Relaxed crystal structures

Mg30CdZnO32 (P4/mmm), relaxed in r2SCAN:
{"group": "P4/mmm", "cell": {"a": 8.455, "c": 8.458}, "sites": [["Mg", "1a", 0, 0, 0], ["Mg", "1c", 0.5, 0.5, 0], ["Mg", "2e", 0, 0.5, 0.5], ["Mg", "2f", 0, 0.5, 0], ["Mg", "4j", 0.2502, 0.2502, 0], ["Mg", "4k", 0.2524, 0.2524, 0.5], ["Mg", "8s", 0.2524, 0, 0.2477], ["Mg", "8t", 0.2503, 0.5, 0.2498], ["Cd", "1b", 0, 0, 0.5], ["Zn", "1d", 0.5, 0.5, 0.5], ["O", "2g", 0, 0, 0.2364], ["O", "2h", 0.5, 0.5, 0.2463], ["O", "4i", 0, 0.5, 0.248], ["O", "4l", 0.2519, 0, 0], ["O", "4m", 0.2635, 0, 0.5], ["O", "4n", 0.2503, 0.5, 0], ["O", "4o", 0.2492, 0.5, 0.5], ["O", "8r", 0.2499, 0.2499, 0.2505]]}

MgZn2O3 (Cmc21), relaxed in r2SCAN:
{"group": "Cmc2_1", "cell": {"a": 9.732, "b": 5.619, "c": 5.182}, "sites": [["Zn", "8b", 0.1668, 0.1676, 0], ["Mg", "4a", 0, 0.3316, 0.4978], ["O", "8b", 0.166, 0.1664, 0.6168], ["O", "4a", 0, 0.3363, 0.1173]]}

AgZn2O(BO3) (P21/c), relaxed in r2SCAN:
{"group": "P2_1/c", "cell": {"a": 8.396, "b": 4.951, "c": 11.887, "beta": 116.68}, "sites": [["Ag", "2a", 0, 0, 0], ["Ag", "2b", 0.5, 0, 0], ["Zn", "4e", 0.8649, 0.2425, 0.1758], ["Zn", "4e", 0.3652, 0.748, 0.17], ["B", "4e", 0.2532, 0.2384, 0.2553], ["O", "4e", 0.2434, 0.5138, 0.2383], ["O", "4e", 0.3986, 0.0907, 0.2681], ["O", "4e", 0.1124, 0.1059, 0.2601], ["O", "4e", 0.752, 0.1323, 0.0024]]}

AgZn2O(BO3) (I-42m), relaxed in HSEsol:
{"group": "I-42m", "cell": {"a": 4.704, "c": 7.336}, "sites": [["Ag", "2a", 0, 0, 0], ["Zn", "4d", 0, 0.5, 0.25], ["B", "2b", 0, 0, 0.5], ["O", "8i", 0.1793, 0.1793, 0.3814]]}

AgZn2O(BO3) (P21/c), relaxed in HSEsol:
{"group": "P2_1/c", "cell": {"a": 8.326, "b": 4.928, "c": 11.821, "beta": 116.55}, "sites": [["Ag", "2a", 0, 0, 0], ["Ag", "2b", 0.5, 0, 0], ["Zn", "4e", 0.8647, 0.2402, 0.1754], ["Zn", "4e", 0.3649, 0.7475, 0.1702], ["B", "4e", 0.2535, 0.2363, 0.2554], ["O", "4e", 0.2442, 0.5119, 0.2392], ["O", "4e", 0.3994, 0.0888, 0.2687], ["O", "4e", 0.112, 0.1026, 0.2592], ["O", "4e", 0.7517, 0.1313, 0.0018]]}
